Relaxed surfaces of B5Hf3In (P-6m2)

Miller indices refer to the conventional cell with roughly a = 3.1 Å, c = 25.0 Å. A slab's termination, or an adsorbate's site, needn't be the most stable one. Unless it was free, the lattice is the bulk crystal's, which may come from another functional.

A (0001) slab (10 B, 6 Hf and 2 In atoms), relaxed in PBEsol:
18
Lattice="3.1451 0 0 -1.5725 2.7237 0 0 0 37.0468" pbc="T T F"
In 0 1.816 7.479
Hf 0 0 9.985
B 1.573 0.908 11.638
B 0 1.816 11.643
Hf 0 0 13.363
B 1.573 0.908 15.086
B 0 1.816 15.086
Hf 0 0 16.811
B 1.573 0.908 18.523
B 0 1.816 18.523
Hf 0 0 20.236
B 1.573 0.908 21.961
B 0 1.816 21.96
Hf 0 0 23.684
B 1.573 0.908 25.409
B 0 1.816 25.404
Hf 0 0 27.061
In 0 1.816 29.568

A (10-15) slab (50 B, 30 Hf and 10 In atoms), relaxed in PBEsol with the first 36 atoms held:
90
Lattice="3.1451 0 0 1.5725 28.36 0 0 0 28.2988" pbc="T T F"
In 3.145 7.925 11.88
B 3.145 19.679 12.104
Hf 1.573 21.627 12.135
B 3.145 23.564 12.161
B 1.573 2.982 12.278
Hf 3.145 4.881 12.283
B 1.573 15.351 12.84
Hf 3.145 17.295 12.869
B 1.573 19.241 12.899
Hf 1.573 0.602 13.045
B 1.573 27.014 13.014
B 3.145 2.554 13.079
In 3.145 10.407 13.238
Hf 1.573 13.015 13.631
B 3.145 14.907 13.631
B 3.145 22.692 13.753
Hf 1.573 24.629 13.779
B 3.145 26.58 13.811
In 1.573 6.617 14.269
B 1.573 18.371 14.493
Hf 3.145 20.319 14.524
B 1.573 22.256 14.55
B 3.145 1.674 14.667
Hf 1.573 3.573 14.672
B 3.145 14.043 15.229
Hf 1.573 15.987 15.258
B 3.145 17.933 15.288
B 3.145 25.706 15.403
Hf 1.573 27.654 15.435
B 1.573 1.246 15.468
In 1.573 9.099 15.627
Hf 3.145 11.708 16.02
B 1.573 13.599 16.021
B 1.573 21.384 16.143
Hf 3.145 23.321 16.168
B 1.573 25.272 16.201
Hf 3.145 7.254 7.404
B 1.573 5.586 7.612
Hf 1.573 3.149 8.294
B 3.145 5.085 8.261
B 3.145 1.33 8.354
B 1.573 0.818 8.978
Hf 1.573 27.222 9.022
In 1.573 9.267 9.141
B 3.145 25.411 9.097
B 1.573 24.883 9.715
B 1.573 21.094 9.808
Hf 3.145 22.927 9.758
B 3.145 4.262 9.879
Hf 1.573 6.194 9.904
B 3.145 20.566 10.431
B 3.145 16.756 10.547
Hf 1.573 18.616 10.504
In 1.573 11.759 10.639
B 3.145 28.302 10.616
Hf 3.145 1.892 10.699
B 1.573 3.834 10.671
B 1.573 16.245 11.169
Hf 3.145 14.391 11.251
B 1.573 23.997 11.353
Hf 3.145 25.932 11.433
B 1.573 27.863 11.407
In 3.145 5.301 16.663
B 3.145 17.08 16.898
Hf 1.573 19.012 16.872
B 3.145 20.948 16.95
B 1.573 0.324 17.135
Hf 3.145 2.195 17.128
B 1.573 12.751 17.64
Hf 3.145 14.686 17.608
B 1.573 16.637 17.688
Hf 3.145 26.324 17.802
B 1.573 28.159 17.756
B 1.573 24.375 17.874
In 3.145 7.778 18.172
Hf 1.573 10.387 18.401
B 3.145 12.299 18.424
Hf 1.573 22.014 18.546
B 3.145 23.848 18.496
B 3.145 20.058 18.592
In 1.573 4.052 19.179
B 1.573 19.527 19.207
B 1.573 15.753 19.332
Hf 3.145 17.714 19.284
B 3.145 11.458 20.039
Hf 1.573 13.414 20.021
B 3.145 15.234 19.951
In 1.573 6.57 20.668
B 1.573 10.934 20.683
Hf 3.145 9.26 20.933

A (10-14) slab (50 B, 30 Hf and 10 In atoms), relaxed in PBEsol with the first 52 atoms held:
90
Lattice="3.1451 0 0 0 27.1574 0 0 0 30.4344" pbc="T T F"
Hf 0 18.061 11.819
B 0 0.235 11.941
B 1.573 16.122 11.961
Hf 1.573 25.447 12.08
B 0 23.515 12.225
Hf 0 5.644 12.328
B 1.573 3.751 12.49
In 0 11.232 12.793
B 0 15.749 12.789
Hf 1.573 13.865 12.955
B 1.573 23.151 13.057
Hf 0 21.219 13.202
B 0 3.396 13.325
B 1.573 19.275 13.342
Hf 1.573 1.448 13.463
B 0 26.662 13.604
In 1.573 7.548 14.153
B 0 18.909 14.173
Hf 1.573 16.968 14.314
B 1.573 26.3 14.436
B 0 15.029 14.456
Hf 0 24.354 14.575
B 1.573 22.422 14.72
Hf 1.573 4.551 14.823
B 0 2.658 14.985
In 1.573 10.14 15.288
B 1.573 14.656 15.284
Hf 0 12.772 15.45
B 0 22.058 15.552
Hf 1.573 20.126 15.697
B 1.573 2.303 15.82
B 0 18.182 15.837
Hf 0 0.355 15.958
B 1.573 25.57 16.099
In 0 6.455 16.648
B 1.573 17.817 16.668
Hf 0 15.875 16.809
B 0 25.207 16.931
B 1.573 13.936 16.951
Hf 1.573 23.262 17.07
B 0 21.33 17.215
Hf 0 3.458 17.317
B 1.573 1.566 17.48
In 0 9.047 17.783
B 0 13.564 17.779
Hf 1.573 11.68 17.945
B 1.573 20.966 18.047
Hf 0 19.034 18.192
B 0 1.21 18.315
B 1.573 17.09 18.332
Hf 1.573 26.42 18.453
B 0 24.477 18.594
B 1.573 5.725 7.781
B 0 5.518 8.259
Hf 1.573 3.503 8.492
B 0 1.711 8.739
B 1.573 1.284 9.405
Hf 0 26.511 9.598
Hf 1.573 6.687 9.83
B 1.573 24.708 9.817
B 0 4.8 9.985
B 0 24.238 10.488
Hf 1.573 22.299 10.723
B 1.573 4.45 10.816
B 0 20.478 10.933
Hf 0 2.526 11.01
B 1.573 0.574 11.103
In 0 8.744 11.434
B 1.573 20.003 11.595
In 1.573 5.356 19.192
B 0 16.733 19.173
Hf 1.573 14.786 19.265
B 1.573 24.031 19.315
B 0 12.864 19.464
Hf 0 22.191 19.546
Hf 1.573 2.388 19.778
B 1.573 20.242 19.79
B 1.573 12.48 20.285
In 1.573 7.965 20.422
Hf 0 10.581 20.42
B 0 19.764 20.455
Hf 1.573 17.95 20.673
B 0 15.997 20.888
B 1.573 15.533 21.55
In 0 4.221 21.767
Hf 0 13.727 21.781
B 1.573 11.774 21.971
B 0 11.3 22.65
In 0 6.913 22.979
Hf 1.573 9.641 23.032

A (10-14) slab (50 B, 30 Hf and 10 In atoms), relaxed in PBEsol with the first 31 atoms held:
90
Lattice="3.1451 0 0 0 27.1574 0 0 0 27.3295" pbc="T T F"
B 0 21.33 11.513
Hf 0 3.458 11.615
B 1.573 1.566 11.778
In 0 9.047 12.081
B 0 13.564 12.076
Hf 1.573 11.68 12.242
B 1.573 20.966 12.345
Hf 0 19.034 12.49
B 0 1.21 12.613
B 1.573 17.09 12.63
Hf 1.573 26.42 12.751
B 0 24.477 12.891
In 1.573 5.362 13.44
B 0 16.724 13.461
Hf 1.573 14.783 13.602
B 0 12.844 13.744
B 1.573 24.114 13.724
Hf 0 22.169 13.863
B 1.573 20.237 14.008
Hf 1.573 2.366 14.11
B 0 0.473 14.273
In 1.573 7.954 14.576
B 1.573 12.471 14.571
Hf 0 10.587 14.737
B 0 19.873 14.84
Hf 1.573 17.941 14.985
B 1.573 0.117 15.108
B 0 15.997 15.125
Hf 0 25.327 15.246
B 1.573 23.384 15.386
In 0 4.27 15.935
Hf 0 21.134 7.584
B 0 3.212 7.695
Hf 1.573 1.407 7.759
B 1.573 19.366 7.754
B 0 26.717 8.018
B 0 18.915 8.413
In 1.573 7.562 8.502
Hf 1.573 16.99 8.647
B 1.573 26.287 8.687
Hf 1.573 4.466 8.887
B 0 15.162 8.864
Hf 0 24.369 8.903
B 1.573 22.419 9.018
B 0 2.584 9.314
In 1.573 10.307 9.33
B 1.573 14.7 9.514
Hf 0 12.878 9.751
B 0 22.048 9.832
Hf 1.573 20.139 10.035
B 1.573 2.277 10.122
B 0 18.177 10.129
Hf 0 0.336 10.298
B 1.573 25.56 10.392
In 0 6.377 10.937
B 1.573 17.81 10.956
Hf 0 15.892 11.15
B 0 25.186 11.211
B 1.573 13.955 11.257
Hf 1.573 23.253 11.364
B 1.573 15.613 15.948
Hf 0 13.679 16.048
B 0 23.031 16.227
B 1.573 11.755 16.252
Hf 1.573 21.079 16.316
B 0 19.153 16.523
Hf 0 1.274 16.639
B 1.573 26.539 16.743
B 0 11.378 17.078
In 0 6.85 17.193
Hf 1.573 9.471 17.209
B 1.573 18.785 17.35
Hf 0 16.794 17.495
B 0 26.165 17.529
B 1.573 14.85 17.644
Hf 1.573 24.234 17.801
B 0 22.299 17.921
B 0 14.428 18.341
In 1.573 3.12 18.642
Hf 1.573 12.615 18.566
B 1.573 21.846 18.579
B 0 10.66 18.757
Hf 0 20.093 18.827
B 1.573 18.071 19.082
B 0 25.517 19.126
Hf 1.573 27.152 19.122
B 1.573 10.188 19.438
B 0 17.859 19.554
In 1.573 5.828 19.761
Hf 0 8.534 19.822

A (10-13) slab (40 B, 24 Hf and 8 In atoms), relaxed in PBEsol with the first 31 atoms held:
72
Lattice="3.1451 0 0 1.5725 26.1839 0 0 0 27.5273" pbc="T T F"
B 1.573 1.281 11.601
Hf 3.145 22.008 11.72
B 3.145 16.523 11.83
B 1.573 20.086 12.044
Hf 1.573 14.664 12.174
Hf 3.145 6.42 12.334
In 3.145 12.028 12.264
B 3.145 0.999 12.464
B 1.573 4.552 12.675
Hf 3.145 25.26 12.788
B 3.145 19.801 12.906
B 1.573 23.351 13.117
Hf 1.573 17.882 13.232
B 3.145 4.277 13.541
B 3.145 15.966 13.558
Hf 1.573 2.352 13.864
In 1.573 8.49 13.969
B 3.145 23.067 13.979
B 3.145 0.431 14.189
Hf 1.573 21.158 14.308
B 1.573 15.673 14.417
B 3.145 19.236 14.632
Hf 3.145 13.814 14.762
Hf 1.573 5.57 14.921
In 1.573 11.178 14.852
B 1.573 0.149 15.052
B 3.145 3.702 15.263
Hf 1.573 24.41 15.376
B 1.573 18.951 15.494
B 3.145 22.501 15.704
Hf 3.145 17.032 15.819
Hf 1.573 0.677 7.703
B 1.573 6.071 7.787
B 1.573 25.136 8.041
B 3.145 5.91 8.305
Hf 1.573 3.968 8.718
B 3.145 24.74 8.739
B 3.145 2.071 9.033
Hf 1.573 22.834 9.149
B 3.145 21.036 9.534
Hf 1.573 7.217 9.732
B 1.573 1.795 9.871
B 3.145 5.371 10.081
B 1.573 20.632 10.238
Hf 1.573 26.097 10.251
B 3.145 24.177 10.516
Hf 3.145 18.712 10.68
B 1.573 5.09 10.934
B 1.573 16.894 11.075
In 3.145 9.407 11.182
Hf 3.145 3.183 11.291
B 1.573 23.888 11.369
B 1.573 3.444 16.11
B 1.573 15.134 16.176
Hf 3.145 1.554 16.407
B 1.573 22.122 16.472
In 3.145 7.623 16.65
B 3.145 25.794 16.843
Hf 3.145 20.337 16.866
B 3.145 14.831 17.033
Hf 1.573 12.955 17.333
B 1.573 18.402 17.295
B 1.573 25.614 17.342
Hf 3.145 4.737 17.477
In 3.145 10.331 17.589
B 3.145 18.005 18.006
Hf 1.573 16.219 18.399
B 3.145 14.283 18.781
In 1.573 6.705 19.317
B 1.573 13.868 19.496
Hf 3.145 12.236 20.012
In 1.573 9.503 20.257

A (10-10) slab (40 B, 24 Hf and 8 In atoms), relaxed in PBEsol with the first 30 atoms held:
72
Lattice="3.1451 0 0 0 24.8762 0 0 0 25.8948" pbc="T T F"
B 0 0 11.132
B 0 3.436 11.132
B 0 6.878 11.132
In 0 11.023 11.132
In 0 13.853 11.132
B 0 17.998 11.132
B 0 21.44 11.132
B 1.573 0 12.04
B 1.573 3.438 12.04
B 1.573 6.888 12.04
B 1.573 17.988 12.04
B 1.573 21.439 12.04
Hf 0 1.711 12.947
Hf 0 5.159 12.947
Hf 0 8.547 12.947
Hf 0 16.329 12.947
Hf 0 19.717 12.947
Hf 0 23.165 12.947
B 1.573 0 13.855
B 1.573 3.436 13.855
B 1.573 6.878 13.855
In 1.573 11.023 13.855
In 1.573 13.853 13.855
B 1.573 17.998 13.855
B 1.573 21.44 13.855
B 0 0 14.763
B 0 3.438 14.763
B 0 6.888 14.763
B 0 17.988 14.763
B 0 21.439 14.763
Hf 0 8.399 7.537
Hf 0 16.512 7.531
Hf 0 23.148 7.608
In 1.573 13.914 8.133
In 1.573 10.993 8.151
B 1.573 7.024 8.502
B 1.573 17.88 8.494
B 1.573 21.59 8.482
B 1.573 24.711 8.485
B 1.573 3.43 8.716
B 0 3.438 9.251
B 0 6.919 9.325
B 0 17.997 9.319
B 0 21.451 9.284
B 0 24.823 9.292
Hf 1.573 1.655 10.205
Hf 1.573 5.205 10.222
Hf 1.573 19.73 10.191
Hf 1.573 8.604 10.269
Hf 1.573 16.289 10.255
Hf 1.573 23.151 10.308
Hf 1.573 1.74 15.624
Hf 1.573 5.123 15.625
Hf 1.573 19.73 15.586
Hf 1.573 23.164 15.717
Hf 1.573 8.486 15.753
Hf 1.573 16.383 15.755
B 0 0.015 16.621
B 0 3.427 16.569
B 0 18.045 16.623
B 0 21.434 16.611
B 0 6.846 16.654
In 0 11.001 16.679
In 0 13.857 16.676
B 1.573 0.143 17.425
B 1.573 6.698 17.438
B 1.573 18.195 17.415
B 1.573 21.303 17.419
B 1.573 3.425 17.451
Hf 0 1.696 18.287
Hf 0 5.133 18.296
Hf 0 19.75 18.295

A (10-12) slab (40 B, 24 Hf and 8 In atoms), relaxed in PBEsol with the first 30 atoms held:
72
Lattice="3.1451 0 0 0 25.4657 0 0 0 27.5021" pbc="T T F"
B 0 20.554 11.502
Hf 0 3.875 11.567
In 0 12.755 11.653
Hf 1.573 18.678 12.02
B 1.573 1.997 12.085
B 0 23.912 12.237
Hf 0 7.184 12.291
B 0 16.804 12.539
B 1.573 5.36 12.821
Hf 1.573 22.046 12.758
B 0 1.804 12.972
B 0 20.167 13.276
B 1.573 16.601 13.424
Hf 1.573 25.389 13.49
B 0 5.175 13.71
In 1.573 9.409 13.708
Hf 0 14.786 13.956
B 0 23.524 14.011
Hf 1.573 3.292 14.227
B 1.573 19.971 14.162
In 1.573 12.173 14.313
B 0 1.414 14.746
Hf 0 18.095 14.681
B 1.573 23.329 14.898
Hf 1.573 6.601 14.952
B 1.573 16.222 15.2
Hf 0 21.463 15.418
B 0 4.777 15.482
B 1.573 1.222 15.633
B 1.573 19.585 15.936
B 1.573 6.403 7.804
B 0 6.29 8.316
Hf 1.573 4.359 8.926
B 0 24.566 8.99
B 0 2.635 9.51
B 1.573 24.44 9.493
Hf 1.573 7.731 9.626
B 0 5.911 10.148
Hf 0 22.509 10.137
B 1.573 17.28 10.19
B 1.573 2.385 10.276
B 0 17.163 10.714
B 1.573 20.809 10.719
Hf 0 0.536 10.806
In 0 10.043 10.84
B 1.573 5.728 11.032
Hf 1.573 15.334 11.333
B 1.573 24.085 11.339
B 0 16.003 16.068
Hf 0 24.795 16.111
B 1.573 4.578 16.357
In 0 8.805 16.471
Hf 1.573 14.207 16.667
B 1.573 22.955 16.684
B 0 19.39 16.811
Hf 0 2.675 16.854
In 0 11.58 17.101
Hf 1.573 17.51 17.291
B 1.573 0.848 17.454
B 0 22.751 17.55
Hf 0 6.011 17.585
B 0 15.679 17.87
Hf 1.573 20.846 18.044
B 0 0.538 18.192
B 0 19.024 18.644
B 1.573 15.495 18.744
Hf 1.573 24.295 18.706
In 1.573 8.176 19.21
Hf 0 13.697 19.304
B 1.573 18.725 19.383
In 1.573 11.064 19.871
Hf 0 17.008 19.904

A (10-11) slab (40 B, 24 Hf and 8 In atoms), relaxed in PBEsol with the first 30 atoms held:
72
Lattice="3.1451 0 0 1.5725 25.0249 0 0 0 27.3379" pbc="T T F"
B 1.573 2.923 11.484
Hf 1.573 19.303 11.451
In 3.145 13.375 11.715
Hf 1.573 22.731 11.826
B 1.573 6.353 11.86
Hf 3.145 1.108 12.199
B 3.145 17.496 12.166
B 3.145 20.918 12.541
Hf 3.145 4.536 12.574
Hf 3.145 7.903 12.943
B 3.145 24.333 12.915
B 1.573 17.387 13.068
B 1.573 2.724 13.289
B 1.573 20.817 13.443
B 1.573 6.146 13.664
Hf 3.145 15.639 13.79
B 1.573 24.234 13.818
In 1.573 10.266 14.115
B 3.145 2.627 14.192
Hf 3.145 19.007 14.159
In 1.573 13.079 14.423
Hf 3.145 22.434 14.534
B 3.145 6.056 14.567
Hf 1.573 0.812 14.906
B 1.573 17.199 14.874
B 1.573 20.621 15.249
Hf 1.573 4.239 15.282
B 1.573 24.037 15.623
Hf 1.573 7.607 15.65
B 3.145 17.091 15.775
B 3.145 24.869 7.822
B 1.573 24.819 8.351
B 1.573 6.674 8.572
Hf 3.145 19.541 8.833
B 3.145 6.618 9.106
Hf 3.145 22.99 9.159
Hf 1.573 1.391 9.536
B 1.573 17.893 9.523
B 1.573 21.183 9.84
Hf 1.573 4.81 9.92
Hf 1.573 8.185 10.245
B 1.573 24.621 10.199
B 3.145 17.663 10.283
B 3.145 3.009 10.602
B 3.145 21.076 10.726
B 3.145 6.44 10.961
Hf 1.573 15.996 11.091
B 3.145 24.524 11.096
In 3.145 10.614 11.181
B 3.145 2.429 16.009
B 3.145 20.523 16.153
B 3.145 5.858 16.377
Hf 1.573 15.309 16.455
B 3.145 23.944 16.504
B 1.573 2.332 16.906
In 3.145 9.955 16.927
Hf 1.573 18.676 16.895
In 3.145 12.79 17.247
Hf 1.573 22.159 17.182
B 1.573 5.77 17.258
Hf 3.145 0.531 17.565
B 3.145 16.848 17.587
Hf 3.145 3.958 17.945
B 3.145 20.356 18.019
Hf 3.145 7.311 18.332
B 1.573 16.634 18.394
B 1.573 20.293 18.548
B 1.573 2.133 18.754
Hf 3.145 15.134 19.225
B 3.145 2.072 19.283
In 1.573 9.596 19.732
In 1.573 12.525 20.04

A (10-10) slab (40 B, 24 Hf and 8 In atoms), relaxed in PBEsol with the first 36 atoms held:
72
Lattice="3.1451 0 0 0 24.8762 0 0 0 26.8027" pbc="T T F"
B 1.573 0 11.132
B 1.573 3.438 11.132
B 1.573 6.888 11.132
B 1.573 17.988 11.132
B 1.573 21.439 11.132
Hf 0 1.711 12.04
Hf 0 5.159 12.04
Hf 0 8.547 12.04
Hf 0 16.329 12.04
Hf 0 19.717 12.04
Hf 0 23.165 12.04
B 1.573 0 12.947
B 1.573 3.436 12.947
B 1.573 6.878 12.947
In 1.573 11.023 12.947
In 1.573 13.853 12.947
B 1.573 17.998 12.947
B 1.573 21.44 12.947
B 0 0 13.855
B 0 3.438 13.855
B 0 6.888 13.855
B 0 17.988 13.855
B 0 21.439 13.855
Hf 1.573 1.711 14.763
Hf 1.573 5.159 14.763
Hf 1.573 8.547 14.763
Hf 1.573 16.329 14.763
Hf 1.573 19.717 14.763
Hf 1.573 23.165 14.763
B 0 0 15.671
B 0 3.436 15.671
B 0 6.878 15.671
In 0 11.023 15.671
In 0 13.853 15.671
B 0 17.998 15.671
B 0 21.44 15.671
B 1.573 0 7.828
B 1.573 6.842 7.825
B 1.573 18.034 7.825
B 0 0 8.361
B 0 6.846 8.363
B 0 18.03 8.363
Hf 1.573 8.524 9.322
Hf 1.573 16.352 9.322
Hf 1.573 1.712 9.366
Hf 1.573 5.142 9.371
Hf 1.573 19.734 9.371
Hf 1.573 23.164 9.366
In 0 11.035 10.024
In 0 13.842 10.024
B 0 0 10.223
B 0 3.429 10.249
B 0 6.876 10.228
B 0 18 10.228
B 0 21.447 10.249
B 1.573 0 16.56
B 1.573 3.438 16.578
B 1.573 6.894 16.56
B 1.573 17.983 16.56
B 1.573 21.438 16.578
Hf 0 1.722 17.434
Hf 0 5.165 17.437
Hf 0 8.554 17.441
Hf 0 16.322 17.441
Hf 0 19.711 17.437
Hf 0 23.154 17.434
B 1.573 3.441 18.44
B 1.573 21.435 18.44
In 1.573 10.981 18.526
In 1.573 13.895 18.526
B 0 3.439 18.974
B 0 21.437 18.974
